Relaxed structures from a DFT study of P on Si's site next to a vacancy of O in SiO2 (P3221)

They can include metastable forms, forms that only their symmetry keeps from distorting, and reference structures, such as a clean host or a free molecule. Many lattices were held, and may come from another functional. Learned potentials proposed many of the starting structures, and made any amorphous part.

A supercell with the defect (95 O, 1 P and 47 Si atoms, charge +1), relaxed in r2SCAN:
143
Lattice="-12.2981 4.2602 0 -2.4596 -12.7805 0 7.3788 4.2602 10.8321" pbc="T T T"
Si -6.03 -2.04 0.019
Si -1.145 -1.999 0.013
Si -10.973 -1.947 0.005
Si -8.536 2.254 0.013
Si -3.519 -6.368 0.103
O -4.697 -10.221 0.614
O -12.22 -5.86 0.563
O -9.506 -1.75 0.639
O -7.187 -6.084 0.697
O -4.594 -1.685 0.663
O -11.984 2.508 0.662
O -7.095 2.545 0.668
O -2.187 -5.859 0.849
O -2.236 -10.9 0.905
O -9.754 -6.658 1.031
O -4.676 -6.773 1.143
O -4.657 1.745 1.141
O -7.048 -2.501 1.189
O -2.145 -2.508 1.173
O -12.001 -2.437 1.157
O -9.533 1.735 1.171
Si -3.673 -10.733 1.728
Si -6.122 -6.549 1.818
Si -11.153 -6.403 1.761
Si -8.517 -2.27 1.809
Si -3.601 -2.241 1.809
Si -10.984 1.985 1.825
Si -6.1 1.99 1.817
Si -1.116 -6.467 1.898
O -1.642 -7.9 2.434
O -11.667 -7.779 2.406
O -9.065 -3.657 2.429
O -4.164 -3.63 2.406
O -6.631 0.6 2.438
O -1.636 0.636 2.372
O -6.592 -7.94 2.488
O 0.777 -3.652 2.469
O -3.483 -9.663 2.902
O -11.069 -5.253 2.884
O -6.027 -5.409 2.958
O -8.475 -1.175 2.998
O 1.413 -1.166 2.999
O -3.51 -1.129 2.978
O -6.021 3.087 3
O -1 -5.454 3.14
Si -7.563 -8.532 3.637
Si -2.582 -8.519 3.6
Si -5.081 -4.26 3.579
Si -10.045 -4.202 3.592
Si -7.547 -0.015 3.621
Si -2.581 0.046 3.567
Si -9.969 4.255 3.642
Si -0.115 -4.226 3.69
O -8.512 -7.368 4.223
O -3.55 -7.397 4.234
O -6.005 -3.113 4.234
O -3.518 1.212 4.175
O -1.101 -3.079 4.253
O -10.876 -2.996 4.266
O -8.484 1.124 4.268
O 1.375 1.084 4.346
O -4.124 -4.875 4.727
O -1.651 -0.545 4.746
O -8.934 3.637 4.734
O -1.661 -9.161 4.757
O -9.173 -4.905 4.753
O -6.608 -0.618 4.795
O -4.22 3.648 4.85
O 0.844 -4.764 4.879
Si -8.58 -6.258 5.397
Si -3.621 -6.257 5.385
Si -6.071 -2.009 5.406
Si -1.159 -1.937 5.395
Si -8.516 2.231 5.444
Si -3.621 2.259 5.407
Si 1.337 -6.182 5.478
Si 1.313 2.258 5.455
O -7.111 -5.984 6.015
O -2.162 -6.036 6.028
O 0.308 -1.716 6.013
O -2.148 2.531 6.006
O -4.621 -1.75 6.064
O 2.777 2.515 6.077
O -9.519 -1.7 6.184
O -7.079 2.298 6.184
O -4.642 -6.716 6.554
O 0.304 -6.73 6.595
O -7.056 -2.548 6.575
O 2.731 -2.472 6.589
O -2.146 -2.416 6.585
O -4.571 1.668 6.584
O 0.306 1.808 6.634
O -7.073 5.997 6.593
Si -6.108 -6.481 7.18
Si -1.175 -6.529 7.208
Si 1.255 -2.256 7.198
Si -3.607 -2.221 7.226
Si -1.183 2.034 7.203
Si 3.765 1.971 7.237
Si -8.491 -2.314 7.265
Si -5.996 1.89 7.311
O -1.687 -7.924 7.837
O 0.709 -3.639 7.828
O -1.739 0.647 7.809
O 3.223 0.574 7.832
O -4.16 4.923 7.841
O -9.054 -3.695 7.867
O -4.104 -3.618 7.875
O -6.365 0.498 8.106
O -6.038 -5.34 8.344
O -1.165 -5.404 8.373
O -3.583 -1.123 8.419
O 1.292 -1.149 8.374
O -5.931 3.067 8.416
O -1.162 3.146 8.375
O 3.837 3.061 8.431
O 4.016 -5.538 8.517
Si 2.297 -8.547 9.043
Si -5.042 -4.269 9.001
Si -0.234 -4.245 8.996
Si 2.353 -0.115 9.007
Si -2.629 0.046 9.01
Si -0.156 4.237 9.009
Si -5.051 4.278 9.025
Si -7.267 -0.246 9.21
O 1.36 -7.374 9.641
O -1.166 -3.097 9.641
O -5.973 -3.052 9.652
O -3.569 1.174 9.682
O -6.006 5.408 9.671
O -1.042 5.405 9.683
O 1.523 0.994 9.82
O 3.371 -0.944 9.949
O -1.646 -0.554 10.144
O 0.789 3.538 10.114
O -4.185 -4.886 10.207
O 0.704 -4.868 10.158
O 4.26 -3.483 10.152
O -4.083 3.705 10.189
O 5.708 3.658 10.219
P -6.176 -1.867 10.637
Si 1.231 -6.25 10.794
Si -1.231 -1.968 10.796
